Relaxed surfaces of SbAs3Te6 (Cm)

Miller indices refer to the conventional cell with roughly a = 14.6 Å, b = 4.1 Å, c = 10.0 Å, beta = 95.5°. A slab's termination, or an adsorbate's site, needn't be the most stable one. Unless it was free, the lattice is the bulk crystal's, which may come from another functional.

A (100) slab (6 As, 2 Sb and 12 Te atoms), relaxed in r2SCAN+rVV10 with the first 6 atoms held:
20
Lattice="4.0863 0 0 0 10.1868 0 0 0 27.9069" pbc="T T F"
Te 0 8.747 12.068
As 0 3.635 12.162
Te 2.043 2.316 13.454
Te 2.043 6.574 14.453
As 0 5.164 15.655
Te 0 9.882 15.695
Te 0 5.88 7.158
As 2.043 4.49 8.359
Te 2.043 9.147 8.389
As 0 7.551 9.537
Te 0 2.42 9.805
Te 2.043 5.748 10.667
Sb 2.043 0.381 10.951
As 2.043 8.258 16.839
Te 2.043 3.122 17.08
Te 0 6.469 17.94
Sb 0 1.082 18.268
As 2.043 4.335 19.434
Te 2.043 9.463 19.398
Te 0 3.068 20.739

A (401) slab (12 As, 4 Sb and 24 Te atoms), relaxed in r2SCAN+rVV10 with the first 14 atoms held:
40
Lattice="4.0863 0 0 -2.0432 22.3325 0 0 0 28.0733" pbc="T T F"
As 0 12.684 12.074
As 2.043 15.997 12.179
Sb 0 19.324 12.527
As 0 0.47 12.609
Te 2.043 3.998 13.811
Te 0 14.66 13.824
Te 0 7.53 13.902
Te 2.043 11.266 14.099
Te 2.043 17.977 14.182
Te 0 21.98 14.262
As 0 3.059 15.409
As 2.043 6.372 15.515
Sb 0 9.699 15.862
As 2.043 13.177 15.945
Te 0 1.005 7.151
Te 2.043 4.473 7.209
Te 0 8.431 7.513
As 2.043 0.108 8.741
As 0 3.4 8.86
Sb 2.043 6.729 9.061
As 0 10.053 9.527
Te 2.043 2.044 10.519
Te 2.043 13.628 10.482
Te 0 17.149 10.572
Te 0 5.422 10.786
Te 2.043 20.884 10.783
Te 2.043 9.134 11.076
Te 0 5.041 17.145
Te 0 16.792 17.084
Te 2.043 20.172 17.312
Te 2.043 1.573 17.437
Te 2.043 8.357 17.524
Te 0 12.383 17.589
As 2.043 15.828 18.603
As 0 19.057 18.995
Sb 0 0.039 19.226
As 2.043 3.507 19.252
Te 2.043 17.611 20.482
Te 0 2.761 20.908
Te 0 21.042 20.915

A (201) slab (9 As, 3 Sb and 18 Te atoms), relaxed in r2SCAN+rVV10 with the first 12 atoms held:
30
Lattice="4.0863 0 0 -2.0432 13.1378 0 0 0 30.1627" pbc="T T F"
Te 0 3.551 11.682
Te 2.043 0.338 12.81
Te 2.043 9.812 13.568
As 2.043 2.656 14.111
Te 0 6.373 14.377
Sb 2.043 12.408 14.914
As 0 9.101 15.422
Te 0 2.28 15.918
As 2.043 5.871 16.161
Te 0 11.526 16.857
Te 2.043 8.226 17.353
Te 0 5.013 18.48
Te 2.041 8.998 7.194
Te -0.001 5.106 7.876
Te 2.044 1.703 8.683
As 2.037 11.089 8.717
Sb -0.003 7.746 9.122
As 2.043 4.456 9.737
As 0 1.218 10.449
Te -0.008 10.599 10.449
Te 2.041 6.895 11.115
Te 2.047 1.375 19.306
As 0 7.356 19.748
Te 2.051 11.173 19.929
Sb 2.044 3.986 20.611
As 0.005 0.711 21.211
Te 2.042 7.048 21.549
As 0.007 10.622 21.641
Te 0.002 3.115 22.575
Te 0.004 12.823 23.009

A (40-1) slab (9 As, 3 Sb and 18 Te atoms), relaxed in r2SCAN+rVV10 with the first 16 atoms held:
30
Lattice="4.0863 0 0 2.0432 20.9628 0 0 0 29.6269" pbc="T T F"
Te 4.086 15.812 11.988
Sb 2.043 13.481 12.351
Te 4.086 11.388 12.77
Te 4.086 1.64 13.012
As 4.086 20.683 13.518
Te 2.043 18.605 13.936
Te 2.043 8.52 14.247
As 4.086 16.111 14.628
As 4.086 6.779 14.882
Te 2.043 14.425 15.38
Te 2.043 4.396 15.541
Sb 4.086 2.065 15.904
Te 4.086 20.935 16.324
Te 4.086 11.187 16.566
As 2.043 9.267 17.072
Te 4.086 7.189 17.49
Te 4.086 10.704 7.123
As 2.043 8.996 7.642
Te 2.043 13.063 9.45
As 4.086 11.143 10.022
Te 2.043 9.059 10.217
Te 4.086 19.96 10.707
As 2.043 18.231 11.344
As 2.043 4.701 18.153
Te 4.086 3.04 18.915
Sb 4.086 11.608 19.449
Te 2.043 13.913 19.351
Te 2.043 9.496 19.881
As 2.043 13.807 21.928
Te 4.086 12.122 22.51
